Relaxed structures from a DFT study of a Si dangling bond (backed by three Si, a centre of the Pb family) near the interface of SiO2 on Si(110)

They can include metastable forms and reference structures, such as a clean host or a free molecule. Learned potentials proposed many of the starting structures, and made any amorphous part.

A reaction's end (FH6O73Si152, net moment 1 μB), relaxed in r2SCAN:
232
Lattice="10.8886 0 0 0 11.5491 0 -0.1241 0.8352 31.0585" pbc="T T T"
Si 1.52 4.067 0.533
Si 7.956 2.176 0.646
Si 7.977 6.105 0.642
Si 1.489 7.855 0.609
Si 1.425 0.36 0.66
Si 2.893 5.976 0.671
Si 6.668 0.233 0.831
Si 2.907 2.182 0.775
Si 6.697 4.145 0.844
Si 8.071 9.929 0.797
Si 2.684 9.955 0.761
Si 6.681 8.04 0.85
Si 0.042 4.126 2.442
Si 10.862 0.315 2.533
Si 9.502 2.23 2.461
Si 9.534 6.054 2.451
Si 0.011 7.975 2.549
Si 9.537 9.905 2.616
Si 5.349 0.245 2.741
Si 4.077 6.029 2.697
Si 4.001 9.871 2.707
Si 4.059 2.205 2.791
Si 5.417 4.115 2.778
Si 5.389 7.983 2.773
Si 1.295 0.286 4.515
Si 8.177 2.203 4.464
Si 1.295 4.131 4.478
Si 8.194 6.043 4.458
Si 1.303 7.964 4.528
Si 6.817 0.271 4.562
Si 2.641 2.209 4.619
Si 6.834 4.126 4.607
Si 2.661 6.045 4.556
Si 6.829 7.968 4.6
Si 2.632 9.9 4.584
Si 8.18 9.897 4.553
Si 9.499 2.196 6.424
Si 10.851 4.126 6.426
Si 9.498 6.051 6.429
Si 5.427 0.277 6.471
Si 10.855 0.275 6.461
Si 4.058 2.203 6.496
Si 5.429 4.125 6.494
Si 4.058 6.045 6.462
Si 5.426 7.97 6.492
Si 10.857 7.968 6.468
Si 4.057 9.9 6.471
Si 9.507 9.896 6.487
Si 1.343 0.272 8.382
Si 6.773 0.273 8.399
Si 2.7 2.199 8.409
Si 8.135 2.198 8.356
Si 1.336 4.123 8.355
Si 6.776 4.123 8.413
Si 2.703 6.046 8.387
Si 8.132 6.051 8.36
Si 1.344 7.97 8.388
Si 6.77 7.973 8.422
Si 2.706 9.896 8.405
Si 8.133 9.896 8.4
Si 4.054 2.197 10.332
Si 9.502 2.194 10.278
Si -0.03 4.125 10.279
Si 5.416 4.122 10.333
Si 4.057 6.048 10.316
Si 9.5 6.052 10.28
Si -0.018 7.971 10.317
Si 4.055 9.895 10.342
Si 9.507 9.892 10.312
Si -0.025 11.818 10.305
Si 5.415 11.82 10.323
Si 5.418 7.973 10.352
Si 2.677 2.195 12.239
Si 8.139 2.191 12.202
Si 1.327 4.129 12.208
Si 6.785 4.123 12.245
Si 2.695 6.05 12.232
Si 8.143 6.052 12.209
Si 8.155 9.893 12.238
Si 1.327 11.812 12.242
Si 6.785 11.808 12.234
Si 1.332 7.974 12.26
Si 6.783 7.981 12.279
Si 2.695 9.896 12.274
Si 4.066 2.178 14.134
Si 9.516 2.188 14.105
Si -0.03 4.119 14.13
Si 4.079 6.064 14.138
Si 9.497 6.056 14.129
Si 5.408 4.109 14.159
Si -0.023 7.972 14.198
Si 5.414 7.991 14.214
Si 4.034 9.9 14.227
Si 9.495 9.887 14.176
Si -0.025 11.811 14.173
Si 5.416 11.817 14.15
Si 8.204 2.194 16.036
Si 1.454 4.101 15.961
Si 8.068 6.048 15.995
Si 2.712 6.061 16.034
Si 2.767 2.159 16.076
Si 6.779 4.09 16.067
Si 8.076 9.901 16.061
Si 1.319 11.842 16.117
Si 6.778 11.848 16.063
Si 1.298 7.963 16.166
Si 6.701 7.984 16.197
Si 2.668 9.893 16.184
Si 9.494 5.935 17.816
Si 9.626 2.322 17.938
Si 0.163 4.186 17.857
Si 4.114 2.176 18.023
Si 5.449 4.106 18.024
Si 4.023 5.98 17.974
Si 10.68 7.954 18.017
Si 9.415 9.953 17.965
Si 5.453 11.791 18.009
Si -0.053 11.814 18.054
Si 5.281 7.932 18.166
Si 3.987 9.969 18.172
O 8.582 2.758 19.145
O 8.585 5.512 19.135
H 3.208 2.181 19.211
O 0.987 4.33 19.294
O 3.079 5.945 19.321
O 6.43 11.704 19.334
O 6.363 4.131 19.406
O 8.528 10.075 19.357
O 0.853 11.601 19.415
O 6.092 7.657 19.595
O 3.126 10.283 19.558
Si 7.949 4.138 19.721
Si 1.891 5.32 20.212
Si 0.276 7.913 20.306
Si 7.429 10.838 20.26
Si 1.763 10.654 20.371
O 1.023 6.549 20.802
O 1.058 9.257 20.77
H 9.838 7.939 20.949
Si 6.103 8.175 21.122
O 6.652 9.697 21.105
O 8.287 4.126 21.276
O 8.094 11.878 21.302
O 2.494 4.483 21.442
O 1.955 11.456 21.75
O 4.616 8.21 21.78
O 6.975 7.198 22.099
O 4.953 3.976 22.35
O 3.11 2.086 22.398
Si 3.358 3.68 22.517
Si 8.729 4.599 22.736
Si 7.704 0.829 22.791
O 6.615 2.015 22.781
O 9.187 6.16 22.807
Si 2.087 0.967 22.962
O 9.969 3.716 23.249
Si 8.097 7.268 23.285
O 0.714 1.687 23.431
Si 6.082 3.412 23.381
Si 4.431 8.328 23.387
O 8.405 8.864 23.455
O 9.036 1.27 23.565
O 7.367 4.375 23.608
O 7.01 11.165 23.569
O 3.184 9.263 23.76
Si 10.214 2.285 23.97
O 2.93 4.074 24.038
O 4.113 6.85 23.992
O 5.804 8.925 24.024
Si 7.212 9.712 24.198
O 2.672 11.753 24.27
O 0.77 10.051 24.632
H 0.348 9.19 24.663
O 5.328 3.262 24.819
O 7.834 6.843 24.848
Si 2.37 10.238 24.768
Si 3.881 3.797 25.331
Si 3.624 6.693 25.534
O 10.127 2.525 25.578
O 2.027 6.986 25.662
O 7.563 9.927 25.761
O 10.311 7.153 25.909
O 9.089 4.882 26.138
O 4 5.223 26.097
Si 8.829 6.478 26.079
H 6.624 0.711 26.257
O 3.211 2.681 26.269
O 4.418 7.835 26.344
O 2.854 9.974 26.298
Si 9.472 3.431 26.749
Si 0.819 7.024 26.732
Si 6.742 10.901 26.783
O 5.29 10.27 27.013
Si 4.074 9.241 27.073
O 8.133 2.799 27.42
O 8.166 7.062 27.429
O 1.413 1.256 27.613
Si 2.673 2.258 27.721
O 0.903 5.718 27.652
O 0.988 8.268 27.737
O 10.494 3.555 28.002
O 7.474 10.92 28.223
O 9.878 12.03 28.345
O 2.193 3.594 28.514
O 9.653 9.429 28.485
O 3.828 1.5 28.559
Si 0.814 4.433 28.604
O 3.842 8.803 28.616
O 7.498 4.975 28.742
Si 7.476 3.376 28.787
Si 7.463 6.572 28.792
Si 0.548 12.101 28.776
O 5.922 2.965 28.856
O 5.937 7.116 28.867
Si 0.309 9.156 28.886
Si 8.923 10.824 28.874
O 1.081 10.581 28.985
Si 4.76 7.933 29.632
Si 4.85 2.075 29.666
O 8.308 2.891 30.107
O 0.567 4.852 30.149
O 8.323 7.037 30.098
O 0.656 1.332 30.197
O 3.8 6.889 30.429
O 0.364 8.491 30.362
O 5.689 0.959 30.474
O 8.849 10.895 30.484
F 3.527 11.08 30.559
O 3.997 2.963 30.717
O 5.479 8.954 30.658
H 5.611 5.013 30.774
H 2.645 9.15 30.828

A reaction's end (FH6O73Si152, net moment 1 μB), relaxed in r2SCAN:
232
Lattice="10.8886 0 0 0 11.5491 0 -0.1241 0.8352 31.0585" pbc="T T T"
Si 1.528 4.102 0.534
Si 1.463 0.343 0.642
Si 7.947 2.181 0.632
Si 7.975 6.069 0.641
Si 2.885 6.037 0.69
Si 1.42 7.861 0.675
Si 2.898 2.198 0.797
Si 6.661 4.134 0.848
Si 2.632 9.871 0.795
Si 8.1 9.896 0.824
Si 6.718 0.213 0.945
Si 6.697 8.021 0.855
Si 0.038 4.107 2.438
Si -0.006 0.297 2.52
Si 9.487 2.198 2.456
Si 9.52 6.027 2.459
Si 0.005 7.94 2.573
Si 9.551 9.892 2.641
Si 4.063 6.034 2.717
Si 3.982 9.864 2.724
Si 5.322 0.249 2.78
Si 4.045 2.216 2.808
Si 5.406 4.117 2.792
Si 5.386 7.98 2.772
Si 1.293 0.283 4.516
Si 8.173 2.191 4.461
Si 1.291 4.123 4.481
Si 8.185 6.035 4.465
Si 1.302 7.95 4.55
Si 6.817 0.262 4.578
Si 2.634 2.202 4.635
Si 6.836 4.119 4.612
Si 2.654 6.034 4.58
Si 6.828 7.962 4.604
Si 2.619 9.891 4.608
Si 8.174 9.889 4.562
Si 9.495 2.196 6.426
Si 10.851 4.12 6.429
Si 9.494 6.045 6.433
Si 5.424 0.267 6.488
Si 10.851 0.271 6.464
Si 4.059 2.2 6.507
Si 5.433 4.119 6.501
Si 4.06 6.041 6.474
Si 5.427 7.965 6.497
Si 10.853 7.962 6.483
Si 4.054 9.895 6.485
Si 9.502 9.894 6.496
Si 1.346 0.271 8.383
Si 6.779 0.274 8.41
Si 2.697 2.196 8.415
Si 8.133 2.195 8.36
Si 1.339 4.121 8.353
Si 6.781 4.121 8.415
Si 2.7 6.041 8.393
Si 8.128 6.047 8.362
Si 1.349 7.969 8.396
Si 6.777 7.974 8.423
Si 2.701 9.893 8.414
Si 8.131 9.895 8.408
Si 4.055 2.196 10.333
Si 9.505 2.193 10.276
Si -0.028 4.124 10.278
Si 5.418 4.12 10.333
Si 4.06 6.047 10.316
Si 9.502 6.052 10.279
Si -0.016 7.969 10.32
Si 5.421 7.972 10.35
Si 4.058 9.895 10.344
Si 9.511 9.893 10.313
Si -0.02 11.818 10.305
Si 5.417 11.821 10.327
Si 2.68 2.195 12.238
Si 8.143 2.191 12.198
Si 1.333 4.13 12.204
Si 6.79 4.123 12.242
Si 2.698 6.05 12.23
Si 8.146 6.051 12.206
Si 8.158 9.892 12.236
Si 1.333 11.814 12.238
Si 6.791 11.808 12.233
Si 1.337 7.974 12.258
Si 6.788 7.981 12.274
Si 2.698 9.896 12.272
Si 4.072 2.179 14.131
Si 9.522 2.189 14.101
Si -0.025 4.121 14.125
Si 4.085 6.065 14.133
Si 9.502 6.056 14.124
Si 5.413 4.11 14.155
Si -0.019 7.973 14.194
Si 5.419 7.992 14.208
Si 4.04 9.901 14.222
Si 9.501 9.888 14.172
Si -0.02 11.812 14.169
Si 5.421 11.818 14.15
Si 8.209 2.196 16.032
Si 1.46 4.102 15.956
Si 8.074 6.049 15.991
Si 2.718 6.061 16.029
Si 2.772 2.16 16.073
Si 6.785 4.092 16.062
Si 8.082 9.903 16.056
Si 1.326 11.844 16.111
Si 6.785 11.85 16.063
Si 1.305 7.964 16.16
Si 6.709 7.987 16.189
Si 2.674 9.894 16.177
Si 9.501 5.936 17.812
Si 9.633 2.323 17.932
Si 0.17 4.187 17.851
Si 4.12 2.178 18.019
Si 5.455 4.107 18.018
Si 4.031 5.982 17.967
Si 10.685 7.957 18.01
Si 9.421 9.956 17.959
Si -0.046 11.816 18.047
Si 5.459 11.793 18.006
Si 5.29 7.935 18.153
Si 3.994 9.969 18.162
O 8.593 2.757 19.146
O 8.595 5.513 19.137
H 3.217 2.184 19.21
O 0.995 4.333 19.291
O 3.088 5.953 19.317
O 6.429 11.703 19.34
O 6.37 4.131 19.403
O 8.536 10.079 19.355
O 0.858 11.602 19.413
O 6.103 7.664 19.587
O 3.131 10.274 19.551
Si 7.956 4.137 19.713
Si 1.898 5.327 20.202
Si 0.281 7.915 20.296
Si 7.436 10.839 20.255
Si 1.769 10.651 20.359
O 1.029 6.554 20.799
O 1.059 9.259 20.772
H 9.844 7.938 20.945
Si 6.114 8.178 21.111
O 6.668 9.698 21.112
O 8.288 4.124 21.273
O 8.101 11.877 21.304
O 2.504 4.493 21.436
O 1.97 11.452 21.742
O 4.627 8.216 21.775
O 6.977 7.197 22.095
O 3.122 2.091 22.382
O 4.964 3.982 22.35
Si 3.368 3.685 22.503
Si 8.739 4.597 22.727
Si 7.714 0.83 22.79
O 6.618 2.009 22.787
O 9.193 6.159 22.808
Si 2.102 0.97 22.942
O 9.984 3.722 23.241
Si 8.1 7.265 23.278
O 0.728 1.688 23.417
Si 6.094 3.412 23.377
Si 4.445 8.333 23.378
O 8.416 8.858 23.454
O 9.046 1.278 23.562
O 7.382 4.368 23.609
O 7.033 11.168 23.586
O 3.194 9.264 23.755
Si 10.23 2.289 23.955
O 2.937 4.071 24.029
O 4.129 6.855 23.987
O 5.812 8.932 24.028
Si 7.226 9.708 24.197
O 2.69 11.766 24.258
H 0.381 9.192 24.527
O 0.783 10.057 24.63
O 5.34 3.269 24.819
O 7.827 6.841 24.843
Si 2.384 10.251 24.751
Si 3.89 3.803 25.317
Si 3.622 6.697 25.52
O 10.155 2.527 25.568
O 2.022 6.979 25.628
O 7.581 9.907 25.765
O 10.302 7.146 25.902
O 9.083 4.873 26.122
O 3.998 5.228 26.091
Si 8.821 6.47 26.068
O 3.232 2.684 26.268
O 4.401 7.838 26.348
O 2.87 10.003 26.286
H 6.673 12.251 26.272
Si 9.493 3.432 26.731
Si 0.82 7.035 26.704
Si 6.768 10.885 26.784
O 5.303 10.279 27.006
Si 4.077 9.255 27.06
O 8.166 2.786 27.42
O 8.161 7.029 27.431
O 1.384 1.28 27.586
Si 2.64 2.277 27.697
O 0.916 5.747 27.651
O 1.007 8.296 27.684
O 10.505 3.581 27.991
O 7.478 10.889 28.24
O 9.869 12.024 28.353
O 2.198 3.614 28.502
O 9.677 9.42 28.503
O 3.78 1.504 28.572
Si 0.819 4.463 28.601
O 3.852 8.844 28.613
O 7.391 4.942 28.709
Si 7.527 3.353 28.793
Si 7.439 6.544 28.784
Si 0.544 12.11 28.763
O 6.016 2.792 28.928
O 5.927 7.126 28.861
Si 0.35 9.163 28.859
O 1.105 10.598 28.946
Si 8.933 10.806 28.888
Si 4.779 7.981 29.627
Si 4.794 2.096 29.657
O 8.379 2.932 30.115
O 0.577 4.871 30.145
O 8.316 6.97 30.09
O 0.679 1.334 30.181
O 0.461 8.479 30.317
O 3.806 6.99 30.46
O 8.853 10.892 30.496
H 4.933 11.534 30.52
O 5.509 12.345 30.494
O 5.551 9.014 30.61
F 3.541 10.785 30.559
O 4.032 2.977 30.744
H 5.585 5.019 30.768

A reaction's end (FH6O73Si152, net moment 1 μB), relaxed in r2SCAN:
232
Lattice="10.8886 0 0 0 11.5491 0 -0.1241 0.8352 31.0585" pbc="T T T"
Si 1.526 4.062 0.538
Si 1.473 0.333 0.589
Si 7.942 2.098 0.645
Si 8.205 9.941 0.64
Si 2.861 6.009 0.681
Si 7.966 6.032 0.683
Si 1.427 7.862 0.653
Si 2.656 9.867 0.72
Si 6.634 0.125 0.815
Si 2.918 2.176 0.778
Si 6.677 4.076 0.865
Si 6.645 7.959 0.943
Si 9.502 2.157 2.448
Si 0.035 4.065 2.442
Si -0.005 0.246 2.478
Si 9.531 5.99 2.469
Si 0.012 7.904 2.555
Si 9.538 9.831 2.561
Si 5.341 0.198 2.742
Si 4.022 5.988 2.722
Si 3.949 9.861 2.702
Si 4.056 2.163 2.795
Si 5.386 4.086 2.786
Si 5.295 7.952 2.82
Si 1.272 0.243 4.5
Si 8.169 2.156 4.45
Si 1.273 4.073 4.489
Si 8.175 6.005 4.458
Si 1.29 7.92 4.545
Si 8.171 9.853 4.507
Si 6.809 0.224 4.558
Si 2.63 2.158 4.619
Si 6.823 4.085 4.599
Si 2.627 5.99 4.585
Si 6.806 7.932 4.592
Si 2.609 9.863 4.597
Si 10.835 0.239 6.449
Si 9.476 2.157 6.423
Si 10.829 4.083 6.431
Si 9.482 6.014 6.429
Si 5.42 0.236 6.47
Si 4.05 2.161 6.493
Si 5.422 4.085 6.492
Si 4.049 6.005 6.469
Si 5.416 7.933 6.494
Si 10.838 7.933 6.474
Si 4.046 9.862 6.473
Si 9.487 9.86 6.461
Si 1.33 0.241 8.372
Si 6.762 0.239 8.399
Si 2.69 2.167 8.406
Si 8.12 2.165 8.359
Si 1.325 4.09 8.354
Si 6.765 4.091 8.415
Si 2.693 6.014 8.391
Si 8.12 6.019 8.361
Si 1.334 7.94 8.389
Si 6.759 7.942 8.423
Si 2.695 9.866 8.406
Si 8.123 9.864 8.386
Si 4.045 2.171 10.33
Si 9.495 2.169 10.276
Si -0.037 4.1 10.28
Si 5.406 4.097 10.335
Si 4.049 6.023 10.319
Si 9.493 6.027 10.277
Si -0.025 7.946 10.318
Si 4.046 9.87 10.344
Si 9.5 9.868 10.301
Si -0.031 11.793 10.301
Si 5.406 11.794 10.324
Si 5.409 7.949 10.355
Si 2.672 2.176 12.24
Si 8.135 2.173 12.203
Si 1.323 4.11 12.209
Si 6.78 4.104 12.245
Si 2.69 6.032 12.236
Si 8.138 6.034 12.205
Si 8.152 9.875 12.232
Si 1.321 11.794 12.24
Si 6.781 11.79 12.232
Si 1.327 7.956 12.26
Si 6.778 7.963 12.28
Si 2.69 9.879 12.276
Si 4.064 2.167 14.134
Si 9.514 2.177 14.107
Si -0.032 4.108 14.132
Si 9.495 6.045 14.122
Si 4.079 6.053 14.14
Si 5.414 11.805 14.149
Si 5.407 4.097 14.164
Si -0.025 7.96 14.198
Si 5.413 7.981 14.219
Si 4.032 9.889 14.228
Si 9.493 9.875 14.171
Si -0.028 11.8 14.174
Si 8.203 2.189 16.038
Si 1.457 4.096 15.962
Si 8.068 6.045 15.986
Si 2.716 6.056 16.038
Si 2.768 2.154 16.078
Si 6.779 4.086 16.074
Si 8.078 9.896 16.058
Si 1.319 11.838 16.12
Si 6.778 11.842 16.061
Si 1.301 7.958 16.164
Si 6.702 7.981 16.205
Si 2.669 9.889 16.186
Si 9.501 5.943 17.801
Si 9.627 2.326 17.939
Si 0.165 4.19 17.857
Si 4.117 2.176 18.025
Si 5.453 4.107 18.037
Si 4.028 5.983 17.981
Si 10.687 7.96 18.017
Si 9.42 9.957 17.961
Si 5.454 11.792 18.006
Si -0.05 11.819 18.061
Si 5.284 7.936 18.18
Si 3.987 9.971 18.176
O 8.585 2.77 19.144
O 8.57 5.531 19.107
H 3.209 2.176 19.212
O 0.985 4.339 19.297
O 3.074 5.958 19.321
O 8.527 10.074 19.35
O 6.435 11.711 19.329
O 6.368 4.134 19.421
O 0.854 11.609 19.424
O 6.08 7.672 19.62
O 3.127 10.292 19.561
Si 7.959 4.156 19.715
Si 1.888 5.332 20.213
Si 0.279 7.927 20.309
Si 7.439 10.85 20.253
Si 1.768 10.667 20.38
O 1.019 6.56 20.805
O 1.062 9.27 20.78
H 9.839 7.959 20.947
Si 6.1 8.205 21.143
O 6.665 9.72 21.114
O 8.344 4.173 21.259
O 8.114 11.896 21.282
O 2.497 4.497 21.441
O 4.615 8.265 21.803
O 1.971 11.472 21.758
O 6.964 7.234 22.132
O 4.972 4.009 22.321
O 3.139 2.107 22.39
Si 3.381 3.702 22.507
O 6.644 2.056 22.74
Si 8.767 4.651 22.723
Si 7.73 0.867 22.765
O 9.196 6.218 22.823
Si 2.112 0.995 22.961
O 10.006 3.772 23.245
Si 6.115 3.454 23.343
Si 8.089 7.304 23.316
O 0.742 1.728 23.42
Si 4.431 8.384 23.41
O 9.065 1.321 23.522
O 8.399 8.898 23.495
O 7.395 4.419 23.573
O 7.038 11.216 23.565
O 3.174 9.303 23.788
Si 10.24 2.329 23.951
O 2.971 4.101 24.032
O 4.119 6.902 24.008
O 5.796 8.998 24.051
Si 7.214 9.771 24.221
O 2.699 11.8 24.28
H 0.375 9.253 24.696
O 0.794 10.116 24.72
O 5.385 3.321 24.791
Si 2.399 10.295 24.811
O 7.814 6.864 24.873
Si 3.941 3.845 25.313
Si 3.634 6.737 25.55
O 10.137 2.55 25.559
O 2.036 7.022 25.693
O 7.557 10.01 25.784
O 10.305 7.13 25.884
O 9.056 4.882 26.136
O 4.029 5.266 26.092
Si 8.818 6.48 26.091
H 6.475 0.74 26.222
O 3.328 2.713 26.262
O 2.931 10.047 26.329
O 4.434 7.872 26.362
Si 9.482 3.44 26.74
Si 0.8 7.068 26.734
Si 6.73 10.974 26.812
Si 4.102 9.26 27.128
O 5.357 10.24 27.175
O 8.162 2.79 27.43
O 1.486 1.307 27.515
O 8.195 7.065 27.465
Si 2.728 2.312 27.689
O 0.903 5.808 27.715
O 0.886 8.37 27.669
O 10.527 3.597 27.969
O 7.527 11.142 28.207
O 9.984 12.136 28.177
O 2.228 3.654 28.458
O 3.815 1.513 28.579
Si 0.836 4.47 28.596
O 9.615 9.579 28.622
O 7.462 4.961 28.719
O 3.821 8.777 28.652
Si 0.629 12.165 28.686
Si 7.491 3.364 28.791
Si 7.46 6.557 28.809
O 5.953 2.903 28.878
O 5.939 7.117 28.883
Si 0.293 9.241 28.876
O 1.115 10.637 28.932
Si 8.981 11.059 28.853
Si 4.844 2.065 29.686
Si 4.772 7.937 29.662
O 0.747 1.387 30.112
O 8.326 2.905 30.114
O 8.309 6.978 30.139
O 0.58 4.825 30.154
O 0.438 8.512 30.311
O 8.97 11.415 30.436
O 5.588 0.892 30.502
O 3.804 6.917 30.473
F 3.525 10.757 30.517
O 4.014 2.994 30.718
O 5.525 8.932 30.697
H 5.619 4.988 30.774
H 7.954 9.417 30.922

A reaction's end (FH5O73Si152), relaxed in r2SCAN:
231
Lattice="10.8886 0 0 0 11.5491 0 -0.1241 0.8352 31.0585" pbc="T T T"
Si 1.526 4.098 0.53
Si 1.475 0.34 0.627
Si 7.947 2.164 0.637
Si 7.973 6.091 0.642
Si 2.874 6.041 0.678
Si 1.429 7.884 0.665
Si 2.673 9.883 0.733
Si 6.649 0.222 0.837
Si 2.91 2.203 0.766
Si 6.689 4.137 0.842
Si 6.694 8.036 0.849
Si 8.075 9.93 0.803
Si 9.511 2.212 2.444
Si 0.041 4.119 2.437
Si 0.005 0.303 2.51
Si 9.528 6.04 2.452
Si 0.001 7.959 2.558
Si 9.544 9.906 2.619
Si 4.072 6.043 2.698
Si 3.99 9.885 2.697
Si 5.345 0.252 2.753
Si 4.055 2.211 2.787
Si 5.407 4.123 2.773
Si 5.383 7.996 2.764
Si 1.297 0.286 4.512
Si 8.183 2.199 4.451
Si 1.294 4.13 4.476
Si 8.189 6.044 4.455
Si 1.302 7.963 4.536
Si 6.816 0.271 4.569
Si 2.642 2.209 4.618
Si 6.835 4.125 4.595
Si 2.66 6.045 4.56
Si 6.827 7.972 4.591
Si 2.634 9.899 4.586
Si 8.181 9.9 4.553
Si 9.498 2.197 6.418
Si 10.85 4.127 6.424
Si 9.496 6.051 6.426
Si 5.427 0.277 6.475
Si 10.855 0.276 6.457
Si 4.06 2.204 6.494
Si 5.434 4.124 6.489
Si 4.061 6.045 6.462
Si 5.428 7.971 6.488
Si 10.855 7.969 6.473
Si 4.058 9.899 6.471
Si 9.506 9.898 6.488
Si 1.344 0.274 8.378
Si 6.774 0.274 8.401
Si 2.701 2.201 8.407
Si 8.136 2.199 8.353
Si 1.337 4.124 8.353
Si 6.777 4.124 8.411
Si 2.705 6.046 8.386
Si 8.132 6.052 8.359
Si 1.346 7.971 8.389
Si 6.771 7.974 8.419
Si 2.707 9.897 8.405
Si 8.133 9.897 8.4
Si 4.055 2.198 10.33
Si 9.503 2.196 10.274
Si -0.029 4.127 10.277
Si 5.417 4.124 10.331
Si 4.059 6.049 10.315
Si 9.501 6.053 10.278
Si -0.017 7.972 10.317
Si 5.419 7.974 10.349
Si 4.056 9.896 10.341
Si 9.509 9.894 10.31
Si -0.023 11.82 10.302
Si 5.415 11.821 10.324
Si 2.679 2.197 12.238
Si 8.141 2.193 12.2
Si 1.329 4.13 12.207
Si 6.787 4.124 12.242
Si 2.697 6.051 12.231
Si 8.145 6.053 12.207
Si 8.157 9.895 12.237
Si 1.328 11.814 12.239
Si 6.787 11.81 12.234
Si 1.334 7.975 12.26
Si 6.784 7.982 12.276
Si 2.697 9.898 12.273
Si 4.068 2.18 14.132
Si 9.518 2.19 14.102
Si -0.028 4.121 14.129
Si 4.082 6.066 14.137
Si 9.499 6.058 14.127
Si 5.418 11.819 14.15
Si 5.41 4.111 14.157
Si -0.021 7.974 14.197
Si 5.416 7.992 14.211
Si 4.036 9.902 14.225
Si 9.498 9.889 14.174
Si -0.024 11.813 14.169
Si 8.206 2.197 16.033
Si 1.456 4.103 15.961
Si 8.071 6.05 15.993
Si 2.714 6.062 16.033
Si 2.769 2.161 16.075
Si 6.781 4.092 16.066
Si 8.078 9.903 16.058
Si 1.322 11.845 16.112
Si 6.781 11.851 16.063
Si 1.3 7.965 16.163
Si 6.704 7.986 16.194
Si 2.671 9.896 16.181
Si 9.498 5.936 17.814
Si 9.629 2.325 17.935
Si 0.168 4.188 17.859
Si 4.117 2.178 18.022
Si 5.451 4.108 18.023
Si 4.026 5.983 17.974
Si 10.682 7.957 18.014
Si 9.418 9.956 17.961
Si -0.051 11.817 18.048
Si 5.457 11.794 18.009
Si 5.284 7.935 18.161
Si 3.991 9.971 18.169
O 8.583 2.76 19.14
O 8.586 5.515 19.132
H 3.21 2.183 19.209
O 0.993 4.332 19.296
O 3.082 5.949 19.321
O 6.433 11.707 19.334
O 6.365 4.133 19.406
O 8.533 10.079 19.354
O 0.856 11.603 19.408
O 6.098 7.662 19.589
O 3.127 10.282 19.553
Si 7.952 4.14 19.719
Si 1.895 5.325 20.213
Si 0.276 7.917 20.302
Si 7.434 10.841 20.258
Si 1.764 10.656 20.364
O 1.022 6.554 20.799
O 1.057 9.261 20.766
H 9.836 7.943 20.943
Si 6.108 8.178 21.117
O 6.659 9.699 21.103
O 8.295 4.126 21.272
O 8.1 11.88 21.301
O 2.499 4.497 21.448
O 1.957 11.459 21.742
O 4.62 8.214 21.772
O 6.978 7.198 22.092
O 3.111 2.092 22.379
O 4.958 3.98 22.351
Si 3.363 3.684 22.517
Si 8.737 4.601 22.732
Si 7.711 0.832 22.79
O 6.619 2.015 22.777
O 9.191 6.163 22.804
Si 2.093 0.974 22.95
O 9.979 3.722 23.245
Si 8.098 7.269 23.28
O 0.72 1.691 23.426
Si 6.09 3.413 23.378
Si 4.436 8.331 23.38
O 8.41 8.864 23.447
O 9.042 1.277 23.562
O 7.375 4.375 23.603
O 7.02 11.168 23.572
O 3.189 9.267 23.752
Si 10.222 2.29 23.967
O 2.938 4.061 24.043
O 4.116 6.851 23.979
O 5.809 8.928 24.017
Si 7.219 9.711 24.194
O 2.686 11.764 24.256
H 0.355 9.206 24.644
O 0.778 10.066 24.619
O 5.341 3.263 24.819
O 7.827 6.844 24.841
Si 2.379 10.25 24.755
Si 3.895 3.796 25.334
Si 3.622 6.693 25.519
O 10.137 2.531 25.575
O 2.02 6.966 25.635
O 7.577 9.917 25.758
O 10.301 7.151 25.9
O 9.08 4.879 26.126
O 4.01 5.229 26.089
Si 8.819 6.475 26.073
H 6.665 0.707 26.273
O 3.243 2.683 26.287
O 4.404 7.843 26.328
O 2.862 9.994 26.286
Si 9.472 3.434 26.743
Si 0.816 7.029 26.71
Si 6.761 10.89 26.785
O 5.299 10.274 26.99
Si 4.077 9.252 27.057
O 8.138 2.79 27.41
O 8.156 7.047 27.428
O 1.389 1.289 27.587
Si 2.66 2.272 27.725
O 0.892 5.743 27.658
O 1.006 8.295 27.682
O 10.485 3.575 28.002
O 7.481 10.882 28.232
O 9.87 12.025 28.346
O 2.186 3.616 28.504
O 9.678 9.421 28.498
O 3.776 1.493 28.6
Si 0.806 4.454 28.604
O 3.849 8.819 28.601
O 7.458 4.954 28.728
O 5.928 2.898 28.848
Si 7.47 3.354 28.777
Si 7.441 6.552 28.784
Si 0.545 12.114 28.756
O 5.915 7.095 28.851
Si 0.35 9.168 28.854
O 1.102 10.602 28.94
Si 8.933 10.808 28.882
Si 4.769 7.957 29.617
Si 4.827 2.068 29.681
O 8.305 2.885 30.099
O 8.303 7.013 30.092
O 0.667 1.335 30.18
O 0.565 4.868 30.151
O 0.465 8.484 30.314
O 3.778 6.968 30.439
O 5.602 0.93 30.521
F 3.523 10.776 30.516
O 8.858 10.887 30.491
O 5.542 8.957 30.62
O 4.007 3.014 30.708
H 5.608 5.022 30.768
